Relaxed structures: GaTe

Shear strain was applied to GaTe between [001] and [110]. The strain is the decrease of the right angle between them, in hundredths of a radian. Only the atoms relaxed in the strained cells.

GaTe (Fm-3m), relaxed in rSCAN (VASP):
{"group": "Fm-3m", "cell": {"a": 5.874}, "sites": [["Ga", "4a", 0, 0, 0], ["Te", "4b", 0, 0, 0.5]]}

GaTe (Fm-3m), +2.25% shear strain between [001] and [110], relaxed in r2SCAN (our DFT code):
{"group": "C2/m", "cell": {"a": 7.101, "b": 4.144, "c": 4.144, "beta": 124.4}, "sites": [["Ga", "2a", 0, 0, 0], ["Te", "2d", 0, 0.5, 0.5]]}

GaTe (Fm-3m), +2.25% shear strain between [001] and [110], relaxed in PBEsol (our DFT code):
{"group": "C2/m", "cell": {"a": 7.03, "b": 4.102, "c": 4.102, "beta": 124.4}, "sites": [["Ga", "2a", 0, 0, 0], ["Te", "2d", 0, 0.5, 0.5]]}

GaTe (Fm-3m), +2.25% shear strain between [001] and [110], relaxed in rSCAN (VASP):
{"group": "C2/m", "cell": {"a": 7.119, "b": 4.154, "c": 4.154, "beta": 124.4}, "sites": [["Ga", "2a", 0, 0, 0], ["Te", "2d", 0, 0.5, 0.5]]}

GaTe (Fm-3m), +2.25% shear strain between [001] and [110], relaxed in HSE06 (our DFT code):
{"group": "C2/m", "cell": {"a": 7.099, "b": 4.142, "c": 4.143, "beta": 124.4}, "sites": [["Ga", "2a", 0, 0, 0], ["Te", "2d", 0, 0.5, 0.5]]}

GaTe (Fm-3m), +2.25% shear strain between [001] and [110], relaxed in HISS (our DFT code):
{"group": "C2/m", "cell": {"a": 7.076, "b": 4.129, "c": 4.129, "beta": 124.4}, "sites": [["Ga", "2a", 0, 0, 0], ["Te", "2d", 0, 0.5, 0.5]]}

GaTe (Fm-3m), +4.5% shear strain between [001] and [110], relaxed in r2SCAN (our DFT code):
{"group": "C2/m", "cell": {"a": 7.025, "b": 4.144, "c": 4.145, "beta": 123.54}, "sites": [["Ga", "2a", 0, 0, 0], ["Te", "2d", 0, 0.5, 0.5]]}

GaTe (Fm-3m), +4.5% shear strain between [001] and [110], relaxed in PBEsol (our DFT code):
{"group": "C2/m", "cell": {"a": 6.954, "b": 4.102, "c": 4.103, "beta": 123.54}, "sites": [["Ga", "2a", 0, 0, 0], ["Te", "2d", 0, 0.5, 0.5]]}

GaTe (Fm-3m), +4.5% shear strain between [001] and [110], relaxed in rSCAN (VASP):
{"group": "C2/m", "cell": {"a": 7.042, "b": 4.154, "c": 4.155, "beta": 123.54}, "sites": [["Ga", "2a", 0, 0, 0], ["Te", "2d", 0, 0.5, 0.5]]}

GaTe (Fm-3m), +4.5% shear strain between [001] and [110], relaxed in HSE06 (our DFT code):
{"group": "C2/m", "cell": {"a": 7.023, "b": 4.142, "c": 4.143, "beta": 123.54}, "sites": [["Ga", "2a", 0, 0, 0], ["Te", "2d", 0, 0.5, 0.5]]}

GaTe (Fm-3m), +4.5% shear strain between [001] and [110], relaxed in HISS (our DFT code):
{"group": "C2/m", "cell": {"a": 7.0, "b": 4.129, "c": 4.13, "beta": 123.54}, "sites": [["Ga", "2a", 0, 0, 0], ["Te", "2d", 0, 0.5, 0.5]]}

GaTe (Fm-3m), +6.75% shear strain between [001] and [110], relaxed in r2SCAN (our DFT code):
{"group": "C2/m", "cell": {"a": 6.95, "b": 4.144, "c": 4.146, "beta": 122.67}, "sites": [["Ga", "2a", 0, 0, 0], ["Te", "2d", 0, 0.5, 0.5]]}

GaTe (Fm-3m), +6.75% shear strain between [001] and [110], relaxed in rSCAN (VASP):
{"group": "C2/m", "cell": {"a": 6.966, "b": 4.154, "c": 4.156, "beta": 122.67}, "sites": [["Ga", "2a", 0, 0, 0], ["Te", "2d", 0, 0.5, 0.5]]}

GaTe (Fm-3m), +6.75% shear strain between [001] and [110], relaxed in HSE06 (our DFT code):
{"group": "C2/m", "cell": {"a": 6.947, "b": 4.142, "c": 4.145, "beta": 122.67}, "sites": [["Ga", "2a", 0, 0, 0], ["Te", "2d", 0, 0.5, 0.5]]}

GaTe (Fm-3m), +6.75% shear strain between [001] and [110], relaxed in HISS (our DFT code):
{"group": "C2/m", "cell": {"a": 6.925, "b": 4.129, "c": 4.131, "beta": 122.67}, "sites": [["Ga", "2a", 0, 0, 0], ["Te", "2d", 0, 0.5, 0.5]]}

GaTe (Fm-3m), +6.75% shear strain between [001] and [110], relaxed in PBEsol (SIESTA):
{"group": "C2/m", "cell": {"a": 6.927, "b": 4.131, "c": 4.133, "beta": 122.67}, "sites": [["Ga", "2a", 0, 0, 0], ["Te", "2d", 0, 0.5, 0.5]]}
